Relaxed structures: I41/amd GdVO4(100) on F-43m CdTe(110)

2 cells of GdVO4(100) on 3 of CdTe(110), with [001] along [001]; the film is strained by +3.3% and −3.3% in the plane and −0.2% along its normal. The learned potential PET-MAD placed the film on the substrate, for up to three pairs of terminations. DFT then relaxed up to 6 Å on each side of the interface, with the rest of the substrate held and the rest of the film rigid, and the same atoms of each slab alone.

The strained slab of I41/amd GdVO4(100) alone (24 Gd, 96 O and 24 V atoms), relaxed in r2SCAN+rVV10:
144
Lattice="0 6.5269 0 -13.8457 0 0 0 0 33.6" pbc="T T F"
O -12.135 5.046 6.618
O -5.212 5.046 6.618
O -8.669 5.722 6.619
O -1.746 5.722 6.619
O -13.408 0.831 7.758
O -10.858 0.832 7.75
O -6.485 0.831 7.758
O -3.935 0.832 7.75
O -9.947 3.41 7.752
O -7.396 3.411 7.76
O -3.024 3.41 7.752
O -0.473 3.411 7.76
V -8.672 4.594 7.818
V -1.749 4.594 7.818
V -12.132 6.175 7.817
V -5.209 6.175 7.817
Gd -12.133 2.96 7.95
Gd -5.21 2.96 7.95
Gd -8.672 1.282 7.951
Gd -1.749 1.282 7.951
O -12.127 5.105 9.189
O -5.204 5.105 9.189
O -8.677 5.665 9.19
O -1.754 5.665 9.19
O -8.671 1.797 10.138
O -1.748 1.797 10.138
O -12.133 2.446 10.137
O -5.211 2.446 10.137
O -13.416 0.205 11.448
O -6.493 0.205 11.448
V -12.137 1.337 11.446
V -5.214 1.337 11.446
V -8.667 2.906 11.446
V -1.745 2.906 11.446
O -7.389 4.038 11.448
O -0.466 4.038 11.448
Gd -12.132 4.616 11.425
Gd -5.21 4.616 11.425
Gd -8.672 6.154 11.426
Gd -1.75 6.154 11.426
O -10.849 0.217 11.458
O -3.926 0.217 11.458
O -9.956 4.026 11.457
O -3.033 4.026 11.457
O -8.651 1.823 12.754
O -1.728 1.823 12.754
O -12.154 2.422 12.753
O -5.231 2.422 12.753
O -12.102 5.08 13.698
O -5.179 5.08 13.698
O -8.701 5.686 13.699
O -1.779 5.686 13.699
O -13.431 0.765 15.008
O -10.862 0.809 15.014
O -6.508 0.765 15.008
O -3.939 0.809 15.014
Gd -8.678 1.332 15.013
Gd -1.755 1.332 15.013
Gd -12.128 2.909 15.013
Gd -5.206 2.909 15.013
O -9.945 3.433 15.017
O -3.022 3.433 15.017
O -7.374 3.477 15.009
O -0.451 3.477 15.009
V -8.675 4.591 15.013
V -1.752 4.591 15.013
V -12.13 6.178 15.011
V -5.207 6.178 15.011
O -12.112 5.086 16.327
O -5.189 5.086 16.327
O -8.693 5.685 16.326
O -1.77 5.685 16.326
O -8.641 1.817 17.272
O -1.718 1.817 17.272
O -12.163 2.423 17.273
O -5.24 2.423 17.273
O -13.406 0.17 18.591
O -10.835 0.213 18.583
O -6.483 0.17 18.591
O -3.913 0.213 18.583
V -12.137 1.327 18.587
V -5.214 1.327 18.587
V -8.668 2.914 18.584
V -1.745 2.914 18.584
O -9.969 4.029 18.582
O -3.046 4.029 18.582
O -7.4 4.073 18.588
O -0.478 4.073 18.588
Gd -12.14 4.595 18.586
Gd -5.217 4.595 18.586
Gd -8.667 6.172 18.587
Gd -1.744 6.172 18.587
O -8.651 1.823 19.901
O -1.728 1.823 19.901
O -12.154 2.422 19.9
O -5.231 2.422 19.9
O -12.102 5.08 20.846
O -5.179 5.08 20.846
O -8.701 5.686 20.847
O -1.779 5.686 20.847
O -13.42 0.774 22.118
O -10.848 0.789 22.142
O -6.497 0.774 22.118
O -3.925 0.789 22.142
O -9.958 3.455 22.143
O -7.385 3.465 22.121
O -3.035 3.455 22.143
O -0.462 3.465 22.121
V -8.676 4.585 22.142
V -1.753 4.585 22.142
V -12.128 6.183 22.14
V -5.206 6.183 22.14
Gd -8.672 1.341 22.156
Gd -1.749 1.341 22.156
Gd -12.134 2.898 22.154
Gd -5.211 2.898 22.154
O -12.14 5.065 23.443
O -5.217 5.065 23.443
O -8.666 5.704 23.443
O -1.743 5.704 23.443
O -8.659 1.835 24.362
O -1.736 1.835 24.362
O -12.141 2.407 24.362
O -5.218 2.407 24.362
Gd -12.133 4.515 25.59
Gd -5.211 4.515 25.59
Gd -8.67 6.244 25.593
Gd -1.747 6.244 25.593
V -12.131 1.31 25.726
V -5.209 1.31 25.726
V -8.669 2.925 25.73
V -1.747 2.925 25.73
O -13.412 0.132 25.803
O -10.851 0.13 25.788
O -6.489 0.132 25.803
O -3.928 0.13 25.788
O -9.951 4.104 25.793
O -7.391 4.108 25.81
O -3.028 4.104 25.793
O -0.468 4.108 25.81
O -8.678 1.785 26.918
O -1.756 1.785 26.918
O -12.127 2.446 26.916
O -5.204 2.446 26.916
